Relaxed structures from a DFT study of interstitial F at the coincidence interface of RuAl(110) with Ta-terminated WC-type TaN(0001)

They can include metastable forms and reference structures, such as a clean host or a free molecule. Learned potentials proposed many of the starting structures, and made any amorphous part.

A periodic cell (Al72FN60Ru72Ta80), relaxed in r2SCAN with the first 64 atoms held:
285
Lattice="5.9655 8.4365 0 -11.931 8.4365 0 0.6049 -0.4314 24.0188" pbc="T T T"
Ru -0.198 3.877 0.05
Ru 2.674 3.873 0.046
Ru -9.371 7.977 0.029
Ru 2.785 8.096 0.05
Ru 5.657 8.091 0.046
Ru -6.388 12.195 0.029
Ru -3.021 3.96 0.136
Ru -6.536 7.944 0.085
Ru -0.039 8.178 0.136
Ru -3.553 12.163 0.085
Al -7.869 5.762 0.229
Al -4.887 9.981 0.229
Al 1.196 1.733 0.281
Al -4.742 5.963 0.293
Al 4.179 5.951 0.281
Al -1.648 6.105 0.28
Al -1.759 10.181 0.293
Al 1.334 10.323 0.28
Al -1.744 1.773 0.514
Al 1.239 5.992 0.514
Al -7.832 10.123 0.498
Al -4.849 14.341 0.498
N -7.121 5.087 20.329
N -4.138 9.305 20.329
N 0.288 2.91 20.411
N 2.993 4.179 20.408
N -2.124 4.574 20.388
N 0.577 5.854 20.417
N -4.454 6.329 20.361
N -9.497 6.762 20.38
N 3.271 7.128 20.411
N -1.829 7.568 20.38
N -6.803 8.029 20.374
N 5.976 8.397 20.408
N 0.858 8.792 20.388
N -9.223 9.69 20.395
N 3.56 10.072 20.417
N -1.472 10.547 20.361
N -6.514 10.981 20.38
N 1.154 11.786 20.38
N -3.82 12.247 20.374
N -6.24 13.908 20.395
Ta -5.48 4.962 21.841
Ta -7.744 6.663 21.811
Ta -5.074 7.925 21.828
Ta -2.498 9.18 21.841
Ta -4.761 10.881 21.811
Ta -2.091 12.143 21.828
Ta -0.699 1.495 21.908
Ta 2.005 2.802 21.868
Ta -3.192 3.158 21.86
Ta -0.463 4.375 21.855
Ta 2.284 5.713 21.908
Ta -2.798 6.119 21.855
Ta 4.987 7.02 21.868
Ta -0.21 7.376 21.86
Ta -10.173 8.265 21.854
Ta 2.52 8.593 21.855
Ta -7.499 9.578 21.879
Ta 0.185 10.337 21.855
Ta -7.19 12.484 21.854
Ta -4.517 13.796 21.879
Ru -2.602 7.623 24.012
Ru 0.381 11.841 24.012
Al -4.749 3.878 2.28
Ru -6.287 5.931 2.277
Ru -3.249 5.971 2.313
Al -10.762 8.013 2.33
Al -4.781 8.02 2.264
Al -1.764 8.096 2.285
Ru -6.268 10.112 2.334
Ru -3.304 10.148 2.279
Ru -0.265 10.187 2.316
Al -7.779 12.232 2.329
Al -1.796 12.238 2.26
Ru -3.286 14.331 2.333
Ru -0.249 1.734 2.407
Al -1.724 3.86 2.384
Al 1.204 3.875 2.351
Ru -0.293 5.986 2.381
Ru 2.733 5.953 2.407
Al -7.823 8.026 2.356
Al 1.258 8.078 2.385
Al 4.186 8.094 2.352
Ru -9.314 10.158 2.387
Ru 2.689 10.204 2.381
Al -4.841 12.244 2.354
Ru -6.331 14.377 2.386
Ru -3.288 3.845 4.434
Ru 2.681 3.835 4.45
Al -7.757 5.926 4.44
Al -4.778 5.94 4.425
Ru -9.272 8.037 4.43
Ru -6.263 8.033 4.405
Ru -3.283 8.049 4.405
Ru -0.299 8.064 4.443
Al -4.777 10.145 4.442
Al -1.795 10.156 4.425
Ru -6.289 12.255 4.426
Ru -3.275 12.251 4.397
Ru -0.298 12.266 4.404
Al -1.79 1.738 4.503
Al 1.18 1.731 4.531
Ru -0.3 3.852 4.47
Al 4.164 5.949 4.531
Al -1.8 5.955 4.49
Al 1.196 5.956 4.506
Ru 2.683 8.068 4.474
Ru 5.662 8.053 4.452
Al -7.763 10.143 4.457
Al 1.188 10.172 4.495
Al -4.782 14.361 4.455
Al -4.783 3.818 6.54
Ru -6.281 5.918 6.544
Al -7.764 8.037 6.483
Al -4.786 8.032 6.52
Al -1.801 8.037 6.539
Al -10.742 8.059 6.54
Ru -3.296 10.135 6.544
Al -1.801 12.249 6.518
Al -7.764 12.275 6.537
Al -4.767 12.254 6.461
Ru -0.32 1.739 6.608
Al -1.827 3.844 6.564
Al 1.193 3.843 6.553
Ru -3.305 5.934 6.579
Ru -0.313 5.949 6.606
Ru 2.671 5.957 6.609
Al 1.177 8.06 6.595
Al 4.161 8.06 6.56
Ru -6.273 10.145 6.558
Ru -0.319 10.148 6.579
Ru -9.235 10.164 6.574
Ru 2.676 10.165 6.615
Ru -6.254 14.379 6.575
Ru -3.289 14.362 6.551
Al 1.239 1.727 8.643
Al -4.853 5.907 8.643
Ru -9.212 8.018 8.612
Ru -6.335 8.027 8.618
Ru 5.655 8.072 8.65
Al -1.874 10.131 8.64
Ru -6.201 12.245 8.582
Ru -3.355 12.246 8.614
Al -1.796 1.751 8.75
Ru -3.323 3.825 8.731
Ru -0.325 3.848 8.656
Ru 2.68 3.871 8.673
Al -7.777 5.884 8.663
Al -1.818 5.915 8.74
Al 4.232 5.947 8.661
Al 1.163 5.981 8.717
Ru -3.297 7.995 8.663
Ru -0.348 8.054 8.73
Ru 2.69 8.087 8.715
Al -4.791 10.097 8.668
Al 1.167 10.133 8.733
Al -7.754 10.169 8.681
Ru -0.316 12.214 8.662
Al -4.769 14.395 8.679
Al -10.725 8.04 10.521
Al -4.857 7.997 10.51
Al -1.882 12.224 10.505
Al -7.638 12.263 10.465
Al 1.156 3.909 10.617
Al -1.775 3.847 10.727
Al -7.745 8.02 10.724
Al 1.163 8.115 10.739
Al -4.773 12.263 10.735
Al -4.906 3.649 10.781
Ru 2.812 6.175 10.798
Al -1.92 7.862 10.783
Al 4.287 8.198 10.752
Ru -0.087 1.793 10.886
Ru -3.563 5.826 10.931
Ru -9.204 10.052 10.945
Ru -0.595 10.059 10.93
Ru -6.399 5.85 10.986
Ru -0.231 5.934 11.031
Ru -3.417 10.07 10.986
Ru -6.286 10.185 10.989
Ru 2.729 10.165 11.033
Ru -6.219 14.379 10.985
Ru -3.305 14.389 10.968
F 3.021 4.188 12.095
Ta -5.102 7.891 13.149
Ta -10.254 8.256 13.148
Ta -2.115 12.116 13.15
Ta -0.794 1.482 13.219
Ta 1.92 2.679 13.23
Ta -3.09 3.267 13.207
Ta -0.403 4.44 13.199
Ta -5.348 4.975 13.223
Ta -2.681 6.227 13.209
Ta -7.784 6.582 13.183
Ta 4.919 6.938 13.204
Ta -0.11 7.493 13.214
Ta 2.57 8.66 13.203
Ta -2.365 9.191 13.223
Ta -7.557 9.55 13.155
Ta 0.302 10.443 13.206
Ta -4.774 10.797 13.189
Ta -7.145 12.461 13.234
Ta -4.537 13.779 13.183
Ta 2.191 5.752 13.265
N -7.101 5.082 14.649
N -6.831 8.013 14.636
N -9.262 9.665 14.643
N -3.833 12.232 14.645
N -3.563 15.158 14.644
N 0.269 2.878 14.679
N -4.729 3.394 14.709
N 2.978 4.176 14.667
N -2.059 4.635 14.689
N 0.574 5.889 14.681
N -4.409 6.342 14.657
N 3.244 7.113 14.684
N -1.747 7.612 14.712
N 5.948 8.392 14.661
N 0.917 8.856 14.696
N -4.117 9.297 14.654
N 3.542 10.093 14.685
N -1.425 10.561 14.657
N -6.527 10.944 14.653
N -6.257 13.883 14.658
Ta -0.702 1.505 16.102
Ta 1.986 2.777 16.093
Ta -3.065 3.221 16.101
Ta -0.391 4.465 16.1
Ta -5.438 4.929 16.087
Ta 2.285 5.725 16.113
Ta -2.755 6.185 16.095
Ta -7.83 6.611 16.065
Ta 4.969 6.996 16.092
Ta -0.083 7.441 16.105
Ta -5.14 7.882 16.056
Ta -10.24 8.267 16.066
Ta 2.588 8.686 16.105
Ta -2.454 9.145 16.089
Ta -7.542 9.547 16.068
Ta 0.227 10.405 16.095
Ta -4.843 10.827 16.072
Ta -2.153 12.101 16.058
Ta -7.25 12.486 16.087
Ta -4.554 13.766 16.076
N 0.298 2.913 17.543
N -4.758 3.363 17.532
N 2.988 4.187 17.539
N -2.078 4.615 17.536
N -7.137 5.064 17.505
N 0.6 5.87 17.547
N -4.453 6.331 17.515
N -9.53 6.74 17.513
N 3.282 7.133 17.546
N -1.775 7.581 17.533
N -6.835 8.02 17.505
N 5.971 8.405 17.534
N 0.903 8.835 17.54
N -4.154 9.279 17.506
N -9.232 9.678 17.523
N 3.583 10.089 17.544
N -1.47 10.549 17.517
N -6.546 10.953 17.518
N -3.849 12.237 17.509
N -6.248 13.899 17.529
Ta -7.829 6.617 18.94
Ta -5.143 7.882 18.943
Ta -4.846 10.834 18.943
Ta -2.159 12.1 18.944
Ta -0.699 1.507 18.997
Ta 1.994 2.782 18.978
Ta -3.086 3.196 18.977
Ta -0.403 4.461 18.983
Ta -5.449 4.92 18.954
Ta 2.283 5.726 19.001
Ta -2.778 6.163 18.967
Ta 4.977 7.001 18.979
Ta -0.104 7.414 18.979
Ta -10.226 8.284 18.965
Ta 2.579 8.68 18.985
Ta -2.466 9.138 18.955
Ta -7.532 9.562 18.969
Ta 0.205 10.382 18.967
Ta -7.243 12.502 18.97
Ta -4.548 13.781 18.971

A periodic cell (Al72FN60Ru72Ta80), relaxed in r2SCAN with the first 64 atoms held:
285
Lattice="5.9655 8.4365 0 -11.931 8.4365 0 0.6049 -0.4314 24.0188" pbc="T T T"
Ru -0.198 3.877 0.05
Ru 2.674 3.873 0.046
Ru -9.371 7.977 0.029
Ru 2.785 8.096 0.05
Ru 5.657 8.091 0.046
Ru -6.388 12.195 0.029
Ru -3.021 3.96 0.136
Ru -6.536 7.944 0.085
Ru -0.039 8.178 0.136
Ru -3.553 12.163 0.085
Al -7.869 5.762 0.229
Al -4.887 9.981 0.229
Al 1.196 1.733 0.281
Al -4.742 5.963 0.293
Al 4.179 5.951 0.281
Al -1.648 6.105 0.28
Al -1.759 10.181 0.293
Al 1.334 10.323 0.28
Al -1.744 1.773 0.514
Al 1.239 5.992 0.514
Al -7.832 10.123 0.498
Al -4.849 14.341 0.498
N -7.121 5.087 20.329
N -4.138 9.305 20.329
N 0.288 2.91 20.411
N 2.993 4.179 20.408
N -2.124 4.574 20.388
N 0.577 5.854 20.417
N -4.454 6.329 20.361
N -9.497 6.762 20.38
N 3.271 7.128 20.411
N -1.829 7.568 20.38
N -6.803 8.029 20.374
N 5.976 8.397 20.408
N 0.858 8.792 20.388
N -9.223 9.69 20.395
N 3.56 10.072 20.417
N -1.472 10.547 20.361
N -6.514 10.981 20.38
N 1.154 11.786 20.38
N -3.82 12.247 20.374
N -6.24 13.908 20.395
Ta -5.48 4.962 21.841
Ta -7.744 6.663 21.811
Ta -5.074 7.925 21.828
Ta -2.498 9.18 21.841
Ta -4.761 10.881 21.811
Ta -2.091 12.143 21.828
Ta -0.699 1.495 21.908
Ta 2.005 2.802 21.868
Ta -3.192 3.158 21.86
Ta -0.463 4.375 21.855
Ta 2.284 5.713 21.908
Ta -2.798 6.119 21.855
Ta 4.987 7.02 21.868
Ta -0.21 7.376 21.86
Ta -10.173 8.265 21.854
Ta 2.52 8.593 21.855
Ta -7.499 9.578 21.879
Ta 0.185 10.337 21.855
Ta -7.19 12.484 21.854
Ta -4.517 13.796 21.879
Ru -2.602 7.623 24.012
Ru 0.381 11.841 24.012
Al -4.734 3.886 2.284
Ru -6.278 5.938 2.279
Ru -3.237 5.977 2.316
Al -10.752 8.021 2.33
Al -4.77 8.027 2.265
Al -1.753 8.104 2.286
Ru -6.259 10.122 2.334
Ru -3.295 10.156 2.28
Ru -0.254 10.195 2.316
Al -7.768 12.24 2.332
Al -1.787 12.246 2.264
Ru -3.276 14.34 2.332
Ru -0.239 1.743 2.408
Al -1.712 3.867 2.385
Al 1.215 3.883 2.355
Ru -0.283 5.994 2.383
Ru 2.744 5.961 2.405
Al -7.812 8.035 2.358
Al 1.269 8.085 2.386
Al 4.201 8.101 2.352
Ru -9.304 10.168 2.39
Ru 2.7 10.212 2.383
Al -4.83 12.253 2.359
Ru -6.321 14.386 2.389
Ru -3.257 3.861 4.445
Al -7.743 5.941 4.439
Al -4.758 5.951 4.424
Ru -6.244 8.046 4.405
Ru -9.255 8.053 4.431
Ru -3.264 8.061 4.407
Ru -0.277 8.078 4.445
Al -4.759 10.159 4.444
Al -1.776 10.17 4.426
Ru -6.271 12.271 4.432
Ru -3.261 12.264 4.404
Ru -0.278 12.28 4.404
Al 1.201 1.747 4.535
Al -1.763 1.754 4.507
Ru 2.701 3.848 4.457
Ru -0.277 3.868 4.476
Al -1.773 5.971 4.496
Al 1.222 5.973 4.503
Al 4.184 5.965 4.533
Ru 2.71 8.088 4.472
Ru 5.686 8.068 4.459
Al -7.744 10.157 4.459
Al 1.211 10.188 4.496
Al -4.761 14.375 4.457
Al -4.748 3.838 6.539
Ru -6.257 5.942 6.537
Al -7.743 8.058 6.479
Al -4.758 8.054 6.521
Al -1.776 8.055 6.542
Ru -3.271 10.16 6.546
Al -7.727 12.3 6.55
Al -4.757 12.275 6.479
Al -1.772 12.27 6.513
Ru -0.281 1.76 6.618
Al -1.773 3.864 6.599
Al 1.213 3.862 6.567
Ru -3.274 5.949 6.576
Ru -0.267 5.97 6.61
Ru 2.701 5.977 6.615
Al -10.705 8.082 6.556
Al 1.222 8.082 6.579
Al 4.199 8.083 6.565
Ru -9.206 10.188 6.581
Ru -6.248 10.166 6.56
Ru -0.287 10.167 6.577
Ru 2.715 10.192 6.616
Ru -6.222 14.408 6.577
Ru -3.263 14.387 6.556
Al -4.841 5.943 8.621
Ru -9.159 8.069 8.636
Ru -6.314 8.068 8.609
Al -1.833 10.155 8.634
Ru -0.274 12.235 8.646
Ru -6.185 12.293 8.622
Ru -3.317 12.294 8.6
Al 1.284 1.761 8.665
Ru -3.278 3.839 8.733
Ru -0.248 3.874 8.725
Ru 2.711 3.89 8.668
Al -7.739 5.92 8.67
Al -1.76 5.932 8.713
Al 4.267 5.982 8.659
Ru -3.27 8.02 8.664
Ru -0.278 8.066 8.698
Ru 2.74 8.095 8.715
Ru 5.699 8.11 8.67
Al -4.768 10.143 8.669
Al -7.713 10.222 8.691
Al 1.217 10.152 8.732
Al -4.729 14.44 8.683
Al -1.745 1.782 8.757
Al 1.236 5.999 8.755
Al -4.85 8.044 10.498
Al -10.663 8.113 10.531
Al -7.686 12.331 10.524
Al -1.833 12.26 10.492
Al -1.806 7.911 10.682
Al 1.234 8.088 10.727
Al -4.742 12.3 10.729
Al -4.867 3.658 10.773
Al -1.74 3.863 10.765
Al 1.355 4.01 10.771
Ru -3.481 5.804 10.824
Al -7.7 8.063 10.785
Al 4.339 8.223 10.766
Ru -0.026 1.874 10.925
Ru 2.959 6.087 10.911
Ru -0.514 10.083 10.893
Ru -3.34 10.167 10.939
Ru -6.333 5.864 10.969
Ru -0.214 5.967 11.028
Ru -9.129 10.207 10.99
Ru -6.244 10.219 10.98
Ru 2.768 10.162 11.033
Ru -6.143 14.435 10.988
Ru -3.267 14.422 10.976
F -3.446 7.782 12.824
Ta -2.107 12.142 13.133
Ta -7.262 12.483 13.147
Ta -0.798 1.451 13.218
Ta 1.918 2.687 13.216
Ta -3.09 3.221 13.226
Ta -0.368 4.381 13.219
Ta -5.363 4.978 13.217
Ta 2.194 5.686 13.207
Ta -2.594 5.976 13.17
Ta -7.844 6.581 13.218
Ta 4.903 6.908 13.215
Ta -0.093 7.466 13.205
Ta -5.446 7.903 13.166
Ta -10.275 8.254 13.165
Ta 2.577 8.627 13.201
Ta -2.232 9.365 13.178
Ta -7.591 9.583 13.207
Ta 0.345 10.444 13.207
Ta -4.811 10.798 13.164
Ta -4.571 13.787 13.177
N -4.169 9.335 14.648
N -6.568 10.952 14.641
N -3.856 12.237 14.629
N 0.264 2.865 14.701
N -4.731 3.381 14.72
N 2.961 4.167 14.653
N -2.062 4.593 14.706
N -7.119 5.079 14.657
N 0.565 5.854 14.682
N -4.462 6.306 14.66
N 3.244 7.094 14.686
N -1.724 7.593 14.678
N -6.896 8.018 14.685
N 5.938 8.383 14.669
N 0.924 8.84 14.687
N -9.28 9.669 14.674
N 3.544 10.073 14.695
N -1.417 10.58 14.669
N -6.279 13.886 14.654
N -3.593 15.157 14.661
Ta -5.15 7.882 16.05
Ta -0.71 1.495 16.11
Ta 1.974 2.774 16.098
Ta -3.071 3.205 16.111
Ta -0.399 4.452 16.108
Ta -5.447 4.922 16.087
Ta 2.274 5.715 16.101
Ta -2.768 6.182 16.071
Ta -7.855 6.607 16.083
Ta 4.957 6.989 16.095
Ta -0.091 7.428 16.093
Ta -10.254 8.264 16.078
Ta 2.581 8.672 16.103
Ta -2.469 9.139 16.058
Ta -7.565 9.551 16.087
Ta 0.223 10.399 16.097
Ta -4.86 10.83 16.059
Ta -2.165 12.104 16.056
Ta -7.267 12.483 16.066
Ta -4.574 13.761 16.073
N 0.291 2.907 17.55
N 2.982 4.185 17.538
N -2.087 4.612 17.537
N -7.145 5.06 17.509
N 0.593 5.865 17.544
N -4.457 6.33 17.507
N 3.273 7.125 17.546
N -1.786 7.577 17.515
N -6.845 8.018 17.513
N 5.962 8.4 17.544
N 0.895 8.828 17.537
N -4.16 9.278 17.493
N -9.245 9.677 17.533
N 3.576 10.081 17.55
N -1.478 10.544 17.509
N -6.557 10.956 17.515
N 1.202 11.795 17.535
N -3.858 12.234 17.506
N -6.259 13.892 17.527
N -3.578 15.172 17.521
Ta -7.833 6.615 18.945
Ta -5.146 7.881 18.939
Ta -2.471 9.136 18.944
Ta -4.85 10.833 18.938
Ta -2.164 12.097 18.942
Ta -0.704 1.504 19.001
Ta 1.989 2.782 18.981
Ta -3.09 3.194 18.98
Ta -0.408 4.46 18.984
Ta -5.452 4.918 18.954
Ta 2.279 5.723 18.998
Ta -2.781 6.162 18.959
Ta 4.972 6.998 18.979
Ta -0.109 7.412 18.974
Ta -10.232 8.282 18.971
Ta 2.574 8.676 18.984
Ta -7.536 9.562 18.973
Ta 0.2 10.379 18.966
Ta -7.248 12.501 18.966
Ta -4.554 13.778 18.97

A periodic cell (Al72FN60Ru72Ta80), relaxed in r2SCAN with the first 64 atoms held:
285
Lattice="5.9655 8.4365 0 -11.931 8.4365 0 0.6049 -0.4314 24.0188" pbc="T T T"
Ru -0.198 3.877 0.05
Ru 2.674 3.873 0.046
Ru -9.371 7.977 0.029
Ru 2.785 8.096 0.05
Ru 5.657 8.091 0.046
Ru -6.388 12.195 0.029
Ru -3.021 3.96 0.136
Ru -6.536 7.944 0.085
Ru -0.039 8.178 0.136
Ru -3.553 12.163 0.085
Al -7.869 5.762 0.229
Al -4.887 9.981 0.229
Al 1.196 1.733 0.281
Al -4.742 5.963 0.293
Al 4.179 5.951 0.281
Al -1.648 6.105 0.28
Al -1.759 10.181 0.293
Al 1.334 10.323 0.28
Al -1.744 1.773 0.514
Al 1.239 5.992 0.514
Al -7.832 10.123 0.498
Al -4.849 14.341 0.498
N -7.121 5.087 20.329
N -4.138 9.305 20.329
N 0.288 2.91 20.411
N 2.993 4.179 20.408
N -2.124 4.574 20.388
N 0.577 5.854 20.417
N -4.454 6.329 20.361
N -9.497 6.762 20.38
N 3.271 7.128 20.411
N -1.829 7.568 20.38
N -6.803 8.029 20.374
N 5.976 8.397 20.408
N 0.858 8.792 20.388
N -9.223 9.69 20.395
N 3.56 10.072 20.417
N -1.472 10.547 20.361
N -6.514 10.981 20.38
N 1.154 11.786 20.38
N -3.82 12.247 20.374
N -6.24 13.908 20.395
Ta -5.48 4.962 21.841
Ta -7.744 6.663 21.811
Ta -5.074 7.925 21.828
Ta -2.498 9.18 21.841
Ta -4.761 10.881 21.811
Ta -2.091 12.143 21.828
Ta -0.699 1.495 21.908
Ta 2.005 2.802 21.868
Ta -3.192 3.158 21.86
Ta -0.463 4.375 21.855
Ta 2.284 5.713 21.908
Ta -2.798 6.119 21.855
Ta 4.987 7.02 21.868
Ta -0.21 7.376 21.86
Ta -10.173 8.265 21.854
Ta 2.52 8.593 21.855
Ta -7.499 9.578 21.879
Ta 0.185 10.337 21.855
Ta -7.19 12.484 21.854
Ta -4.517 13.796 21.879
Ru -2.602 7.623 24.012
Ru 0.381 11.841 24.012
Al -4.737 3.881 2.285
Ru -6.28 5.932 2.278
Ru -3.239 5.972 2.315
Al -10.755 8.017 2.33
Al -4.773 8.022 2.262
Al -1.751 8.1 2.282
Ru -6.261 10.117 2.332
Ru -3.296 10.15 2.278
Ru -0.257 10.191 2.316
Al -7.771 12.236 2.329
Al -1.79 12.241 2.263
Ru -3.279 14.334 2.332
Ru -0.243 1.739 2.407
Al -1.716 3.862 2.386
Al 1.211 3.879 2.353
Ru -0.286 5.989 2.383
Ru 2.74 5.958 2.408
Al -7.816 8.03 2.355
Al 1.266 8.081 2.386
Al 4.193 8.097 2.352
Ru -9.307 10.164 2.387
Ru 2.696 10.208 2.383
Al -4.833 12.248 2.357
Ru -6.325 14.382 2.387
Ru -3.264 3.851 4.446
Al -7.744 5.932 4.439
Al -4.761 5.942 4.422
Ru -9.26 8.045 4.426
Ru -6.247 8.037 4.397
Ru -3.262 8.053 4.399
Ru -0.28 8.07 4.447
Al -4.761 10.15 4.439
Al -1.778 10.161 4.426
Ru -6.276 12.263 4.428
Ru -3.264 12.256 4.402
Ru -0.284 12.27 4.404
Al -1.773 1.745 4.507
Al 1.192 1.738 4.53
Ru 2.694 3.842 4.453
Ru -0.285 3.859 4.476
Al -1.777 5.961 4.497
Al 1.211 5.963 4.508
Al 4.175 5.956 4.532
Ru 2.697 8.077 4.478
Ru 5.674 8.06 4.453
Al -7.749 10.149 4.454
Al 1.204 10.179 4.499
Al -4.768 14.368 4.454
Al -4.759 3.823 6.541
Ru -6.254 5.923 6.537
Al -7.744 8.043 6.468
Al -4.75 8.039 6.497
Al -1.776 8.043 6.54
Al -10.727 8.068 6.535
Ru -3.273 10.145 6.541
Ru -6.25 10.156 6.549
Al -7.738 12.287 6.543
Al -4.759 12.265 6.478
Al -1.78 12.258 6.519
Ru -3.27 14.369 6.547
Ru -0.296 1.749 6.612
Al -1.783 3.85 6.599
Al 1.204 3.852 6.562
Ru -3.276 5.934 6.578
Ru -0.283 5.958 6.621
Ru 2.689 5.968 6.615
Al 1.199 8.069 6.602
Al 4.187 8.07 6.565
Ru -9.216 10.176 6.569
Ru -0.296 10.155 6.584
Ru 2.701 10.175 6.62
Ru -6.235 14.394 6.573
Al 1.264 1.754 8.648
Al -7.753 5.894 8.647
Al -4.82 5.911 8.634
Ru -9.192 8.048 8.591
Ru -6.283 8.039 8.567
Al -1.846 10.131 8.643
Ru -3.326 12.248 8.611
Ru -6.196 12.269 8.616
Ru -3.297 3.826 8.737
Ru -0.258 3.871 8.72
Ru 2.702 3.886 8.658
Al -1.791 5.912 8.746
Al 4.254 5.969 8.66
Ru -3.269 7.998 8.655
Ru -0.316 8.047 8.741
Ru 2.726 8.085 8.725
Ru 5.686 8.093 8.667
Al -4.765 10.118 8.656
Al 1.193 10.128 8.745
Al -7.724 10.199 8.662
Ru -0.286 12.219 8.662
Al -4.748 14.409 8.668
Al -1.757 1.771 8.758
Al 1.223 5.995 8.758
Al -4.837 8.003 10.495
Al -10.659 8.098 10.513
Al -1.849 12.222 10.503
Al -7.691 12.323 10.515
Al -7.703 8.052 10.572
Al -1.762 3.85 10.736
Al 1.22 8.074 10.741
Al -4.764 12.262 10.728
Al -4.875 3.635 10.784
Al 1.335 4.002 10.762
Al -1.906 7.862 10.784
Al 4.333 8.213 10.769
Ru -0.041 1.857 10.906
Ru -3.552 5.821 10.941
Ru 2.949 6.075 10.925
Ru -0.568 10.052 10.936
Ru -9.165 10.25 10.943
Ru -3.293 14.35 10.939
Ru -6.376 5.892 10.963
Ru -0.221 5.941 11.044
Ru -3.401 10.074 10.987
Ru -6.267 10.167 10.957
Ru 2.765 10.151 11.045
Ru -6.157 14.419 10.985
F -8.502 8.123 12.797
Ta -5.08 7.897 13.145
Ta -2.118 12.052 13.149
Ta -7.262 12.516 13.145
Ta -0.849 1.492 13.204
Ta 1.91 2.687 13.204
Ta -3.096 3.266 13.215
Ta -0.417 4.433 13.206
Ta -5.293 4.95 13.232
Ta 2.153 5.689 13.209
Ta -2.67 6.236 13.214
Ta -7.688 6.336 13.153
Ta 4.863 6.909 13.217
Ta -0.11 7.484 13.219
Ta -10.504 8.266 13.18
Ta 2.556 8.643 13.212
Ta -2.361 9.172 13.229
Ta -7.411 9.764 13.175
Ta 0.31 10.431 13.214
Ta -4.75 10.809 13.188
Ta -4.558 13.786 13.173
N 2.952 4.18 14.649
N -6.782 8.01 14.62
N -6.528 10.968 14.65
N -3.846 12.227 14.645
N -3.609 15.133 14.647
N 0.248 2.893 14.681
N -4.729 3.382 14.722
N -2.069 4.63 14.697
N -7.088 5.041 14.669
N 0.549 5.87 14.693
N -4.398 6.334 14.659
N 3.226 7.103 14.693
N -1.748 7.608 14.722
N 5.904 8.396 14.677
N 0.91 8.843 14.705
N -4.11 9.299 14.653
N -9.285 9.704 14.664
N 3.523 10.089 14.699
N -1.422 10.542 14.67
N -6.282 13.89 14.653
Ta -7.839 6.61 16.045
Ta -0.718 1.508 16.105
Ta 1.975 2.779 16.088
Ta -3.072 3.216 16.109
Ta -0.404 4.462 16.105
Ta -5.439 4.92 16.094
Ta 2.269 5.72 16.103
Ta -2.76 6.182 16.1
Ta 4.949 6.994 16.097
Ta -0.09 7.433 16.11
Ta -5.141 7.879 16.053
Ta -10.249 8.268 16.062
Ta 2.577 8.68 16.109
Ta -2.459 9.141 16.095
Ta -7.55 9.544 16.056
Ta 0.222 10.398 16.103
Ta -4.849 10.83 16.071
Ta -2.158 12.089 16.063
Ta -7.264 12.493 16.067
Ta -4.568 13.764 16.07
N 0.291 2.91 17.544
N 2.984 4.186 17.535
N -2.085 4.612 17.544
N -7.142 5.062 17.502
N 0.595 5.866 17.549
N -4.458 6.329 17.518
N -9.535 6.739 17.503
N 3.272 7.128 17.548
N -1.78 7.578 17.539
N -6.841 8.017 17.493
N 5.964 8.405 17.536
N 0.897 8.83 17.546
N -4.16 9.28 17.506
N -9.238 9.676 17.516
N 3.576 10.086 17.55
N -1.474 10.546 17.521
N -6.554 10.957 17.509
N 1.203 11.795 17.538
N -3.855 12.237 17.509
N -6.257 13.896 17.523
Ta -7.832 6.616 18.933
Ta -5.146 7.881 18.941
Ta -4.85 10.834 18.941
Ta -2.163 12.1 18.944
Ta -0.702 1.506 18.999
Ta 1.991 2.781 18.976
Ta -3.089 3.194 18.981
Ta -0.406 4.459 18.985
Ta -5.452 4.92 18.956
Ta 2.28 5.723 18.999
Ta -2.78 6.162 18.969
Ta 4.974 7 18.979
Ta -0.106 7.412 18.981
Ta -10.229 8.283 18.962
Ta 2.576 8.678 18.987
Ta -2.469 9.137 18.957
Ta -7.536 9.562 18.962
Ta 0.203 10.38 18.971
Ta -7.247 12.501 18.965
Ta -4.552 13.781 18.968
